Relaxed point defects in Mg2CdZnTe4 (I-4)

Each is one defect in a periodic cell, named by the atoms that it adds and removes. Nearby atoms may have rearranged, and its site needn't be the most stable one. Unless it was free, the lattice is the bulk crystal's, which may come from another functional.

Mg in place of one Te atom (Cd6Mg13Te23Zn6, charge +3, atomic moments summing to 0.3 μB), relaxed in r2SCAN:
48
Lattice="3.2014 -9.6041 -6.3978 3.2014 9.6041 -6.3978 9.6041 -3.2014 6.3978" pbc="T T T"
Mg 6.405 -3.395 -9.587
Mg 6.575 0.182 -9.305
Te 4.705 -1.621 -8.123
Te 8.098 -4.89 -8.025
Te 11.147 -1.588 -7.944
Te 4.654 4.926 -7.947
Cd 6.371 -6.437 -6.426
Mg 3.198 -3.229 -6.312
Mg 9.547 -3.248 -6.349
Cd 6.311 -0.045 -6.279
Te 8.001 -8.034 -4.728
Te 4.91 -4.712 -4.7
Te 11.23 -4.742 -4.742
Te 7.965 -1.66 -4.731
Te 14.386 -1.706 -4.712
Te 4.855 1.727 -4.734
Te 4.82 8.087 -4.674
Te 11.311 1.66 -4.644
Te 7.928 4.79 -4.624
Zn 6.868 -9.962 -3.509
Mg 2.859 -5.984 -3.453
Zn 12.674 -3.22 -3.192
Mg 3.209 0.021 -3.23
Mg 9.591 -0.004 -3.177
Mg 9.654 -6.398 -3.146
Zn 6.397 -3.123 -3.146
Zn 6.411 3.16 -3.14
Te 11.376 -8.027 -1.679
Te 7.919 -4.754 -1.696
Te 11.275 -1.64 -1.666
Te 4.902 -1.549 -1.657
Te 1.54 1.643 -1.703
Te 7.961 1.647 -1.668
Te 11.272 4.777 -1.639
Cd 9.578 -9.421 -0.11
Cd 3.38 -3.265 -0.112
Cd 9.601 -3.19 -0.011
Mg 6.469 0.042 0.012
Mg 12.762 -0.029 0.022
Cd 9.607 3.201 0.003
Mg 6.751 -6.008 0.404
Te 11.134 1.493 1.643
Te 11.172 -4.862 1.663
Te 8.034 -1.535 1.666
Zn 9.627 -6.313 3.242
Zn 9.61 -0.045 3.16
Mg 6.445 -3.154 3.262
Mg 9.645 -3.185 6.295

Mg in place of one Te atom (Cd6Mg13Te23Zn6, charge +1, atomic moments summing to 0.3 μB), relaxed in r2SCAN:
48
Lattice="3.2014 -9.6041 -6.3978 3.2014 9.6041 -6.3978 9.6041 -3.2014 6.3978" pbc="T T T"
Mg 6.345 3.279 -9.573
Mg 6.284 -3.314 -9.516
Mg 6.736 0.241 -9.173
Te 8.059 -4.825 -8.004
Te 11.137 -1.59 -7.977
Te 4.822 -1.468 -7.997
Te 4.677 4.827 -8.009
Cd 6.34 -6.407 -6.418
Mg 3.265 -3.185 -6.35
Cd 7.326 1.09 -6.42
Mg 9.502 -3.163 -6.284
Mg 9.484 3.099 -6.276
Te 7.856 -1.529 -4.812
Te 4.91 1.667 -4.795
Te 7.978 -8.054 -4.744
Te 4.858 -4.742 -4.67
Te 11.191 -4.738 -4.72
Te 14.354 -1.703 -4.713
Te 11.264 1.662 -4.666
Te 4.778 8.049 -4.708
Te 7.929 4.762 -4.639
Zn 6.763 -9.937 -3.495
Mg 3.257 0.014 -3.272
Zn 6.448 -3.126 -3.216
Mg 9.58 -0.067 -3.195
Zn 6.3 3.202 -3.177
Mg 9.636 6.4 -3.163
Mg 9.59 -6.387 -3.117
Zn 12.744 -3.296 -3.146
Te 11.349 -8.007 -1.654
Te 4.879 -1.606 -1.663
Te 1.538 1.622 -1.717
Te 7.914 1.651 -1.701
Te 7.783 -4.85 -1.63
Te 11.248 -1.698 -1.639
Te 11.284 4.737 -1.647
Cd 3.309 -3.3 -0.087
Cd 9.608 -9.487 -0.026
Cd 9.531 -3.277 -0.012
Mg 12.775 -0.069 0.046
Mg 6.443 0.017 -0.018
Cd 9.547 3.194 -0.002
Te 11.121 1.502 1.642
Te 11.178 -4.884 1.655
Te 8.02 -1.538 1.666
Zn 9.634 -6.386 3.195
Zn 9.584 -0.02 3.179
Mg 9.591 -3.168 6.317

Mg in place of one Te atom (Cd6Mg13Te23Zn6, charge -1, atomic moments summing to 0.3 μB), relaxed in r2SCAN:
48
Lattice="3.2014 -9.6041 -6.3978 3.2014 9.6041 -6.3978 9.6041 -3.2014 6.3978" pbc="T T T"
Mg 6.322 -3.18 -9.623
Mg 6.348 3.203 -9.613
Mg 7.692 0.483 -8.868
Te 11.075 -1.583 -8.195
Te 8.083 -4.75 -8.077
Te 4.883 -1.419 -7.977
Te 4.669 4.823 -8.036
Mg 9.25 2.479 -6.762
Cd 12.723 -0.067 -6.477
Cd 6.413 -6.361 -6.442
Mg 3.278 -3.157 -6.444
Mg 9.604 -3.097 -6.376
Cd 6.804 0.647 -6.258
Cd 6.381 6.37 -6.308
Te 8.177 -7.951 -4.908
Te 7.969 4.508 -4.896
Te 14.332 -1.669 -4.768
Te 11.159 1.601 -4.79
Te 4.822 -4.745 -4.731
Te 11.287 -4.643 -4.746
Te 7.884 -1.69 -4.694
Te 4.774 8.158 -4.658
Te 4.716 1.691 -4.614
Zn 12.735 3.125 -3.266
Mg 9.494 6.287 -3.29
Mg 9.645 -6.285 -3.225
Zn 6.427 -3.275 -3.154
Mg 3.129 -0.062 -3.154
Mg 9.604 -0.089 -3.205
Zn 6.352 3.24 -3.2
Zn 12.869 -3.22 -3.145
Zn 7.07 -8.446 -2.532
Te 11.262 -8.006 -1.664
Te 7.933 1.623 -1.722
Te 11.241 4.73 -1.726
Te 7.778 -4.949 -1.598
Te 4.84 -1.692 -1.641
Te 11.249 -1.717 -1.623
Te 1.476 1.628 -1.638
Mg 6.469 -0.059 -0.068
Cd 9.505 -3.326 -0.025
Mg 12.748 -0.038 0.032
Cd 9.556 3.198 -0.02
Mg 12.743 6.351 -0.013
Te 11.148 -4.946 1.647
Te 8.007 -1.594 1.67
Te 11.091 1.507 1.671
Zn 9.533 -0.026 3.217

Mg in place of one Te atom (Cd6Mg13Te23Zn6, charge -3, atomic moments summing to 0.3 μB), relaxed in r2SCAN:
48
Lattice="3.2014 -9.6041 -6.3978 3.2014 9.6041 -6.3978 9.6041 -3.2014 6.3978" pbc="T T T"
Mg 6.325 -3.138 -9.63
Mg 6.623 3.161 -9.376
Mg 7.545 0.5 -8.828
Te 11.134 -1.71 -8.186
Te 8.04 -4.772 -8.07
Te 4.671 4.813 -8.092
Te 4.856 -1.397 -8.009
Mg 9.051 2.583 -6.957
Mg 3.258 -3.123 -6.498
Cd 6.389 -6.391 -6.406
Mg 9.611 -3.151 -6.389
Cd 12.639 -0.054 -6.445
Mg 3.198 3.182 -6.387
Mg 15.915 -3.221 -6.343
Cd 6.311 6.352 -6.314
Cd 7.086 0.746 -6.076
Te 8.096 -8.027 -4.861
Te 7.972 4.56 -4.869
Te 4.796 -4.704 -4.787
Te 14.369 -1.541 -4.751
Te 11.088 1.714 -4.841
Te 11.28 -4.679 -4.725
Te 7.935 -1.773 -4.66
Te 4.789 8.134 -4.693
Te 4.703 1.681 -4.611
Mg 9.614 -0.041 -3.269
Zn 12.723 3.082 -3.273
Mg 9.551 6.258 -3.297
Mg 9.591 -6.348 -3.228
Zn 6.436 -3.331 -3.171
Zn 12.92 -3.159 -3.217
Mg 3.135 -0.071 -3.151
Zn 6.338 3.266 -3.228
Zn 6.986 -8.652 -2.371
Te 11.243 -8.022 -1.672
Te 4.848 -1.719 -1.658
Te 11.281 -1.654 -1.672
Te 7.921 1.627 -1.727
Te 11.275 4.738 -1.698
Te 7.796 -4.951 -1.588
Te 1.453 1.608 -1.64
Cd 9.551 -3.297 -0.097
Mg 6.427 -0.042 -0.075
Cd 9.565 3.203 -0.028
Te 11.142 -4.933 1.636
Te 8.025 -1.584 1.633
Te 11.114 1.508 1.661
Zn 9.534 -0.02 3.205

Cd in place of one Te atom (Cd7Mg12Te23Zn6, charge +4), relaxed in r2SCAN:
48
Lattice="3.2014 -9.6041 -6.3978 3.2014 9.6041 -6.3978 9.6041 -3.2014 6.3978" pbc="T T T"
Cd 6.316 -0.069 -9.751
Mg 6.472 -3.421 -9.572
Te 4.728 -1.589 -8.074
Te 8.128 -4.897 -7.996
Te 11.123 -1.548 -7.967
Te 4.654 4.911 -7.935
Cd 6.381 -6.412 -6.397
Mg 9.593 -3.253 -6.366
Mg 3.177 -3.256 -6.266
Cd 6.033 -0.379 -5.881
Te 14.27 -1.617 -4.819
Te 4.896 8.017 -4.799
Te 8.015 -8.014 -4.732
Te 4.923 -4.694 -4.671
Te 11.264 -4.735 -4.747
Te 8.045 -1.736 -4.656
Te 4.849 1.753 -4.677
Te 11.347 1.656 -4.588
Te 7.934 4.798 -4.574
Zn 6.898 -9.99 -3.598
Mg 2.72 -5.862 -3.605
Mg 9.658 -6.364 -3.163
Zn 12.597 -3.152 -3.193
Mg 3.197 0.045 -3.17
Zn 6.446 -3.16 -3.084
Mg 9.608 0.002 -3.137
Zn 6.443 3.146 -3.089
Te 11.417 -7.971 -1.721
Te 4.947 -1.535 -1.665
Te 1.55 1.702 -1.692
Te 11.268 4.786 -1.655
Te 7.918 -4.808 -1.64
Te 11.261 -1.631 -1.61
Te 7.991 1.645 -1.641
Cd 9.435 -9.208 -0.29
Cd 3.543 -3.419 -0.25
Cd 9.583 -3.207 0.015
Mg 12.767 -0.031 0.046
Mg 6.492 0.055 0.033
Cd 9.641 3.206 0.005
Mg 6.792 -5.985 0.518
Te 11.198 -4.841 1.685
Te 8.052 -1.519 1.68
Te 11.17 1.529 1.653
Zn 9.642 -0.021 3.134
Zn 9.667 -6.283 3.269
Mg 6.453 -3.114 3.273
Mg 9.639 -3.148 6.215

Cd in place of one Te atom (Cd7Mg12Te23Zn6, charge -2), relaxed in r2SCAN:
48
Lattice="3.2014 -9.6041 -6.3978 3.2014 9.6041 -6.3978 9.6041 -3.2014 6.3978" pbc="T T T"
Mg 6.354 -3.095 -9.624
Cd 7.664 1.161 -8.798
Te 11.05 -1.68 -8.239
Te 8.052 -4.778 -8.086
Te 4.891 -1.378 -7.975
Te 4.7 4.786 -8.047
Cd 12.615 -0.04 -6.568
Mg 9.358 2.492 -6.642
Mg 3.27 -3.094 -6.517
Cd 6.388 -6.389 -6.447
Mg 9.607 -3.168 -6.392
Cd 6.303 6.395 -6.263
Cd 7.092 0.668 -6.068
Te 8.1 -8.015 -4.893
Te 14.186 -1.685 -4.91
Te 7.963 4.529 -4.888
Te 4.797 -4.699 -4.811
Te 11.272 -4.704 -4.741
Te 11.214 1.588 -4.702
Te 4.81 8.186 -4.669
Te 7.934 -1.804 -4.635
Te 4.734 1.651 -4.627
Mg 3.022 -6.386 -3.444
Mg 9.585 -6.342 -3.254
Mg 9.525 6.258 -3.307
Zn 12.88 -3.24 -3.166
Mg 3.135 -0.06 -3.155
Mg 9.609 -0.119 -3.187
Zn 12.781 3.108 -3.203
Zn 6.336 3.233 -3.219
Zn 6.39 -3.326 -3.131
Zn 7.112 -8.585 -2.404
Te 11.245 -8.004 -1.69
Te 1.446 1.614 -1.653
Te 7.929 1.609 -1.726
Te 11.253 4.716 -1.718
Te 7.777 -4.974 -1.58
Te 4.823 -1.718 -1.64
Te 11.263 -1.733 -1.612
Mg 6.433 -0.056 -0.079
Cd 9.506 -3.331 -0.03
Mg 12.783 -0.059 0.033
Cd 9.574 3.167 -0.019
Mg 12.744 6.333 0.018
Te 11.144 -4.95 1.651
Te 8.008 -1.581 1.653
Te 11.142 1.515 1.676
Zn 9.548 -0.007 3.193

Cd in place of one Te atom (Cd7Mg12Te23Zn6, charge -4), relaxed in r2SCAN:
48
Lattice="3.2014 -9.6041 -6.3978 3.2014 9.6041 -6.3978 9.6041 -3.2014 6.3978" pbc="T T T"
Mg 6.356 -0.042 -12.685
Mg 6.351 -3.067 -9.586
Cd 7.644 0.79 -8.958
Te 8.041 -4.783 -8.068
Te 11.212 -1.767 -8.115
Te 4.601 4.802 -8.146
Te 4.751 -1.444 -7.973
Mg 8.866 2.699 -7.068
Cd 6.396 -6.414 -6.402
Mg 9.618 -3.186 -6.382
Mg 3.222 3.186 -6.359
Cd 12.658 -0.089 -6.34
Cd 7.068 0.569 -6.255
Cd 6.247 6.296 -6.34
Te 4.812 -4.642 -4.865
Te 11.019 1.747 -4.904
Te 8.067 -8.068 -4.849
Te 7.987 4.578 -4.84
Te 11.272 -4.705 -4.7
Te 14.424 -1.542 -4.694
Te 4.856 8.095 -4.698
Te 7.979 -1.777 -4.646
Te 4.743 1.657 -4.624
Mg 9.632 -0.005 -3.277
Zn 12.641 3.07 -3.297
Mg 9.586 6.246 -3.287
Mg 9.557 -6.379 -3.23
Zn 6.438 -3.327 -3.182
Zn 12.923 -3.156 -3.211
Mg 3.146 -0.073 -3.158
Zn 6.357 3.268 -3.233
Mg 3.529 -6.264 -2.906
Zn 7.018 -8.765 -2.215
Te 11.19 -8.076 -1.68
Te 4.847 -1.744 -1.665
Te 11.303 -1.605 -1.682
Te 7.931 1.625 -1.711
Te 11.286 4.739 -1.66
Te 7.798 -4.947 -1.596
Te 1.449 1.596 -1.642
Cd 9.573 -3.292 -0.155
Mg 12.753 -6.336 -0.124
Mg 6.407 -0.045 -0.08
Cd 9.576 3.195 -0.003
Te 8.034 -1.589 1.611
Te 11.098 -4.925 1.659
Te 11.147 1.523 1.699
Zn 9.536 -0.025 3.194

Cd in place of one Te atom (Cd7Mg12Te23Zn6, charge +3, atomic moments summing to 0.4 μB), relaxed in r2SCAN:
48
Lattice="3.2014 -9.6041 -6.3978 3.2014 9.6041 -6.3978 9.6041 -3.2014 6.3978" pbc="T T T"
Mg 6.428 -3.358 -9.611
Cd 6.764 0.383 -9.247
Te 4.729 -1.581 -8.152
Te 8.096 -4.878 -8.04
Te 11.117 -1.551 -7.963
Te 4.682 4.88 -7.99
Cd 6.373 -6.42 -6.433
Mg 9.566 -3.253 -6.374
Mg 3.212 -3.219 -6.321
Cd 6.111 -0.251 -6.073
Te 11.231 -4.748 -4.751
Te 14.322 -1.706 -4.772
Te 7.993 -8.026 -4.739
Te 4.909 -4.711 -4.7
Te 7.994 -1.7 -4.701
Te 11.309 1.647 -4.656
Te 4.836 1.748 -4.711
Te 4.824 8.066 -4.744
Te 7.924 4.795 -4.627
Zn 6.819 -9.946 -3.543
Mg 2.921 -6.092 -3.446
Mg 9.647 -6.399 -3.155
Zn 12.655 -3.195 -3.211
Mg 3.194 0.027 -3.198
Mg 9.595 0.006 -3.164
Zn 6.399 -3.148 -3.125
Zn 6.431 3.17 -3.127
Te 11.39 -8.003 -1.695
Te 7.926 -4.763 -1.68
Te 4.905 -1.558 -1.657
Te 11.265 -1.64 -1.656
Te 7.955 1.641 -1.656
Te 1.525 1.652 -1.688
Te 11.269 4.759 -1.676
Cd 9.596 -9.413 -0.128
Cd 3.36 -3.271 -0.123
Cd 9.601 -3.191 0.01
Mg 6.462 0.031 0.022
Mg 12.761 -0.017 0.004
Cd 9.619 3.202 -0.005
Mg 6.765 -5.994 0.433
Te 11.15 1.506 1.642
Te 11.186 -4.863 1.667
Te 8.035 -1.53 1.68
Zn 9.64 -6.346 3.223
Zn 9.623 -0.029 3.157
Mg 6.423 -3.141 3.27
Mg 9.606 -3.191 6.282

Cd in place of one Te atom (Cd7Mg12Te23Zn6, charge -1, atomic moments summing to 0.4 μB), relaxed in r2SCAN:
48
Lattice="3.2014 -9.6041 -6.3978 3.2014 9.6041 -6.3978 9.6041 -3.2014 6.3978" pbc="T T T"
Te 8.039 -1.369 -10.951
Mg 6.354 -3.153 -9.662
Cd 7.846 1.145 -8.548
Te 8.067 -4.838 -8.161
Te 11.133 -1.699 -8.187
Te 4.615 -1.627 -8.071
Te 4.724 4.847 -7.993
Mg 9.543 -3.179 -6.454
Cd 6.398 0.064 -6.491
Cd 6.4 -6.376 -6.439
Cd 12.702 -0.14 -6.431
Mg 3.192 9.531 -6.344
Cd 6.33 6.468 -6.222
Te 8.01 4.505 -4.97
Te 8.05 -8.017 -4.819
Te 4.817 -4.697 -4.772
Te 11.235 -4.68 -4.809
Te 14.326 -1.695 -4.752
Te 7.902 -1.697 -4.747
Te 4.763 1.625 -4.723
Te 11.239 1.603 -4.711
Mg 3.136 -6.358 -3.259
Mg 9.611 -6.322 -3.281
Zn 6.397 3.182 -3.302
Mg 9.565 6.226 -3.331
Zn 6.357 -3.185 -3.187
Zn 12.783 -3.223 -3.212
Mg 9.565 -0.056 -3.219
Mg 3.139 -0.018 -3.166
Zn 12.784 3.133 -3.167
Zn 7.286 -8.664 -2.271
Te 11.158 -8.063 -1.682
Te 7.897 -4.768 -1.691
Te 11.254 -1.665 -1.669
Te 7.903 1.619 -1.717
Te 11.269 4.734 -1.682
Te 4.814 -1.656 -1.627
Te 1.458 1.628 -1.637
Mg 6.501 -6.81 -0.343
Mg 12.712 -6.439 -0.022
Cd 9.576 -3.235 0.001
Mg 6.414 -0.017 -0.032
Mg 12.766 -0.025 0.009
Cd 9.57 3.173 -0.031
Te 11.12 -4.92 1.686
Te 8.001 -1.566 1.661
Te 11.101 1.491 1.666
Zn 9.528 -0.02 3.225

Cd in place of one Te atom (Cd7Mg12Te23Zn6, charge -3, atomic moments summing to 0.3 μB), loosely relaxed in r2SCAN:
48
Lattice="3.2014 -9.6041 -6.3978 3.2014 9.6041 -6.3978 9.6041 -3.2014 6.3978" pbc="T T T"
Mg 6.348 -3.091 -9.597
Cd 7.766 0.964 -8.946
Te 11.139 -1.76 -8.181
Te 8.041 -4.795 -8.076
Te 4.659 4.798 -8.083
Te 4.826 -1.401 -7.968
Mg 9.165 2.555 -6.813
Cd 12.615 -0.052 -6.475
Cd 6.386 -6.405 -6.407
Mg 9.597 -3.179 -6.382
Mg 15.95 -3.253 -6.32
Cd 6.277 6.368 -6.289
Cd 7.052 0.63 -6.244
Te 8.097 -8.043 -4.869
Te 7.973 4.553 -4.873
Te 4.802 -4.668 -4.823
Te 14.287 -1.595 -4.81
Te 11.116 1.676 -4.787
Te 11.263 -4.702 -4.713
Te 7.933 -1.776 -4.661
Te 4.831 8.152 -4.659
Te 4.734 1.65 -4.65
Mg 9.566 6.229 -3.3
Mg 3.24 -6.376 -3.205
Mg 9.562 -6.357 -3.229
Zn 6.409 -3.302 -3.154
Zn 12.899 -3.199 -3.187
Mg 3.138 -0.054 -3.16
Mg 9.604 -0.068 -3.24
Zn 12.732 3.094 -3.245
Zn 6.334 3.244 -3.244
Zn 7.163 -8.69 -2.293
Te 11.218 -8.029 -1.674
Te 7.924 1.624 -1.726
Te 11.279 4.721 -1.677
Te 7.773 -4.946 -1.59
Te 4.827 -1.713 -1.648
Te 11.271 -1.673 -1.649
Te 1.444 1.604 -1.638
Mg 12.822 -6.31 -0.11
Cd 9.525 -3.306 -0.083
Mg 6.426 -0.046 -0.084
Mg 12.786 -0.03 0.034
Cd 9.564 3.18 -0.006
Te 8.014 -1.585 1.64
Te 11.121 -4.928 1.653
Te 11.129 1.517 1.697
Zn 9.527 -0.024 3.21

Zn in place of one Te atom (Cd6Mg12Te23Zn7, charge +4), relaxed in r2SCAN:
48
Lattice="3.2014 -9.6041 -6.3978 3.2014 9.6041 -6.3978 9.6041 -3.2014 6.3978" pbc="T T T"
Mg 6.241 -3.203 -9.55
Te 4.683 -1.431 -8.125
Te 8.042 -4.786 -8.037
Te 11.056 -1.448 -7.986
Te 4.642 4.943 -7.996
Cd 6.112 -6.46 -6.259
Mg 9.516 -3.186 -6.232
Cd 5.998 -0.257 -6.027
Te 8.022 -7.882 -4.788
Te 11.243 -4.631 -4.692
Te 4.844 -4.52 -4.738
Te 7.97 -1.574 -4.659
Te 14.36 -1.646 -4.702
Te 4.765 1.808 -4.716
Te 4.855 8.102 -4.694
Te 11.247 1.718 -4.643
Te 7.841 4.887 -4.636
Zn 6.815 -9.762 -3.611
Mg 2.823 -5.918 -3.555
Zn 12.693 -3.053 -3.16
Mg 3.135 0.076 -3.221
Mg 9.628 -6.272 -3.124
Zn 6.386 -3.047 -3.124
Mg 9.566 0.103 -3.112
Zn 6.364 3.124 -3.135
Zn 6.329 6.48 -3.041
Te 11.27 -7.975 -1.691
Te 7.874 -4.666 -1.677
Te 4.877 -1.466 -1.683
Te 1.469 1.707 -1.707
Te 11.224 -1.547 -1.637
Te 7.94 1.754 -1.622
Te 11.261 4.82 -1.633
Cd 3.231 -3.088 -0.189
Mg 12.738 -12.683 -0.072
Mg 12.759 -6.276 -0.072
Cd 9.589 -3.117 0.015
Mg 6.443 0.098 -0.014
Mg 12.711 0.072 0.006
Cd 9.75 -9.393 0.121
Cd 9.589 3.307 0.052
Mg 6.83 -5.853 0.481
Te 11.135 -4.82 1.652
Te 7.994 -1.457 1.665
Te 11.104 1.576 1.667
Zn 9.611 -6.28 3.235
Zn 9.542 0.063 3.167
Mg 6.483 -3.063 3.304

Zn in place of one Te atom (Cd6Mg12Te23Zn7, charge -2), loosely relaxed in r2SCAN:
48
Lattice="3.2014 -9.6041 -6.3978 3.2014 9.6041 -6.3978 9.6041 -3.2014 6.3978" pbc="T T T"
Mg 6.416 -0.006 -12.676
Mg 6.357 -3.206 -9.599
Zn 9.612 -0.102 -9.317
Mg 6.534 2.992 -8.926
Te 4.568 -1.721 -8.055
Te 8.019 -4.87 -8.044
Te 11.294 -1.743 -7.975
Zn 8.563 1.536 -8.026
Te 4.665 4.866 -8.048
Cd 6.253 0.517 -7.262
Mg 9.524 -3.171 -6.389
Cd 6.413 -6.455 -6.288
Mg 3.212 -3.361 -6.267
Cd 12.811 -0.079 -6.26
Te 7.81 -1.47 -5.026
Te 11.148 1.792 -4.89
Te 11.173 -4.746 -4.751
Te 4.808 1.647 -4.777
Te 8.016 -8.189 -4.719
Te 7.935 4.794 -4.68
Te 4.873 8.046 -4.674
Te 14.472 -1.651 -4.558
Te 4.812 -4.889 -4.528
Zn 6.469 -3.097 -3.382
Mg 9.552 0.006 -3.401
Zn 12.751 3.152 -3.272
Mg 9.581 -6.462 -3.185
Zn 12.805 -3.272 -3.237
Mg 3.21 0.018 -3.189
Zn 6.325 3.191 -3.248
Te 8.035 -4.591 -1.769
Te 11.307 -1.556 -1.783
Te 4.907 -1.648 -1.699
Te 7.93 1.625 -1.745
Te 11.245 -8.102 -1.598
Te 1.508 1.612 -1.615
Te 11.353 4.726 -1.612
Mg 6.235 -6.115 -0.255
Cd 9.722 -3.135 -0.054
Cd 3.169 -3.171 -0.014
Mg 6.441 -0.001 -0.037
Mg 12.783 0.01 0.023
Cd 9.548 3.199 -0.029
Te 11.175 -4.888 1.668
Te 8.078 -1.548 1.654
Te 11.101 1.509 1.666
Mg 6.501 -3.272 3.222
Zn 9.582 -0.018 3.252

Zn in place of one Te atom (Cd6Mg12Te23Zn7, charge -4), loosely relaxed in r2SCAN:
48
Lattice="3.2014 -9.6041 -6.3978 3.2014 9.6041 -6.3978 9.6041 -3.2014 6.3978" pbc="T T T"
Mg 6.408 -0.047 -12.726
Mg 6.395 -3.152 -9.661
Mg 6.456 3.116 -9.534
Zn 8.447 1.462 -8.876
Te 4.7 4.978 -8.178
Te 8.089 -4.807 -8.069
Te 11.005 -1.552 -8.116
Te 4.762 -1.603 -8.021
Cd 7.64 -0.309 -7.088
Zn 6.744 2.144 -7.104
Mg 9.286 2.843 -6.622
Cd 12.675 -0.086 -6.461
Mg 3.514 3.117 -6.461
Mg 9.744 -3.261 -6.384
Cd 6.475 -6.396 -6.34
Cd 6.295 6.434 -6.292
Te 4.805 -4.691 -4.763
Te 14.332 -1.643 -4.795
Te 11.207 1.727 -4.78
Te 7.958 -8.107 -4.716
Te 11.338 -4.813 -4.707
Te 4.925 1.567 -4.665
Te 8.008 4.744 -4.726
Te 8.093 -1.856 -4.616
Te 4.849 8.172 -4.648
Mg 9.561 -6.434 -3.247
Zn 12.94 -3.248 -3.189
Mg 9.689 -0.034 -3.236
Zn 6.391 3.232 -3.244
Zn 6.417 -3.303 -3.144
Mg 3.224 0.011 -3.146
Mg 9.496 6.468 -3.139
Te 11.258 -8.073 -1.682
Te 11.403 -1.636 -1.663
Te 7.98 1.611 -1.701
Te 11.235 4.829 -1.666
Te 7.885 -4.893 -1.58
Te 4.905 -1.672 -1.62
Te 1.509 1.637 -1.621
Mg 12.787 -6.384 -0.055
Cd 9.589 -3.193 -0.099
Mg 6.396 0.071 0.015
Cd 9.685 3.115 -0.004
Te 11.165 -4.825 1.643
Te 11.288 1.411 1.601
Te 8.038 -1.53 1.659
Zn 9.524 -6.328 3.159
Zn 9.633 -0.005 3.178

Zn in place of one Te atom (Cd6Mg12Te23Zn7, charge +3, atomic moments summing to 0.5 μB), relaxed in r2SCAN:
48
Lattice="3.2014 -9.6041 -6.3978 3.2014 9.6041 -6.3978 9.6041 -3.2014 6.3978" pbc="T T T"
Mg 6.321 -3.174 -9.558
Te 4.698 -1.438 -8.122
Te 7.995 -4.844 -7.985
Te 4.642 4.968 -7.971
Te 11.109 -1.43 -7.929
Cd 6.193 -6.436 -6.319
Mg 9.522 -3.179 -6.299
Cd 5.988 -0.254 -6.012
Te 7.981 -7.935 -4.734
Te 4.84 -4.557 -4.732
Te 11.226 -4.626 -4.701
Te 7.969 -1.589 -4.666
Te 14.361 -1.635 -4.689
Te 4.77 1.819 -4.697
Te 7.891 4.823 -4.688
Te 4.784 8.18 -4.749
Te 11.287 1.717 -4.638
Zn 6.775 -9.834 -3.553
Mg 2.787 -5.896 -3.553
Zn 12.699 -3.063 -3.167
Mg 3.129 0.091 -3.202
Mg 9.633 -6.3 -3.147
Zn 6.363 -3.065 -3.132
Mg 9.573 0.11 -3.129
Zn 6.383 3.165 -3.115
Zn 6.319 6.464 -3.083
Te 11.303 -7.948 -1.68
Te 7.902 -4.663 -1.696
Te 4.869 -1.477 -1.675
Te 1.452 1.717 -1.709
Te 11.228 -1.544 -1.635
Te 7.938 1.737 -1.611
Te 11.235 4.848 -1.647
Mg 12.725 -12.662 -0.078
Cd 3.226 -3.073 -0.112
Mg 12.783 -6.273 -0.045
Cd 9.581 -3.106 0.023
Mg 6.416 0.101 0.008
Mg 12.714 0.082 0.015
Cd 9.591 3.315 0.049
Cd 9.729 -9.43 0.07
Mg 6.822 -5.939 0.405
Te 11.141 -4.806 1.659
Te 7.991 -1.444 1.676
Te 11.129 1.612 1.674
Zn 9.562 0.086 3.161
Zn 9.603 -6.262 3.251
Mg 6.423 -3.075 3.272

Zn in place of one Te atom (Cd6Mg12Te23Zn7, charge -3, atomic moments summing to 0.3 μB), loosely relaxed in r2SCAN:
48
Lattice="3.2014 -9.6041 -6.3978 3.2014 9.6041 -6.3978 9.6041 -3.2014 6.3978" pbc="T T T"
Mg 6.392 -0.032 -12.74
Mg 6.386 -3.073 -9.575
Mg 6.514 3.112 -9.474
Zn 8.537 1.278 -9.376
Te 4.67 4.895 -8.145
Te 8.081 -4.782 -8.036
Te 11.109 -1.637 -8.04
Te 4.899 -1.407 -7.919
Zn 6.61 1.825 -7.121
Cd 8.518 -0.054 -7.047
Mg 9.18 2.87 -6.679
Mg 3.26 -3.094 -6.494
Cd 6.446 -6.387 -6.356
Cd 12.733 -0.058 -6.395
Mg 3.316 3.18 -6.375
Mg 9.731 -3.289 -6.3
Cd 6.273 6.442 -6.349
Te 4.778 -4.692 -4.772
Te 11.142 1.715 -4.804
Te 7.949 4.706 -4.777
Te 7.926 -8.108 -4.707
Te 8.04 -1.8 -4.657
Te 14.362 -1.643 -4.731
Te 4.906 1.615 -4.729
Te 4.853 8.177 -4.661
Te 11.335 -4.813 -4.629
Zn 12.727 3.204 -3.255
Mg 9.549 -6.454 -3.214
Zn 6.383 -3.287 -3.18
Mg 3.208 0.015 -3.211
Mg 9.639 -0.047 -3.209
Zn 6.336 3.245 -3.222
Mg 9.536 6.381 -3.198
Zn 12.943 -3.253 -3.124
Te 4.869 -1.655 -1.658
Te 7.932 1.635 -1.692
Te 11.253 4.782 -1.671
Te 11.273 -8.04 -1.643
Te 7.809 -4.911 -1.609
Te 11.33 -1.652 -1.635
Te 1.508 1.632 -1.645
Cd 9.535 -3.237 -0.068
Mg 6.363 0.056 0.004
Cd 9.636 3.146 0.005
Te 11.146 -4.864 1.632
Te 8.011 -1.529 1.656
Te 11.221 1.503 1.694
Zn 9.59 -0.004 3.205
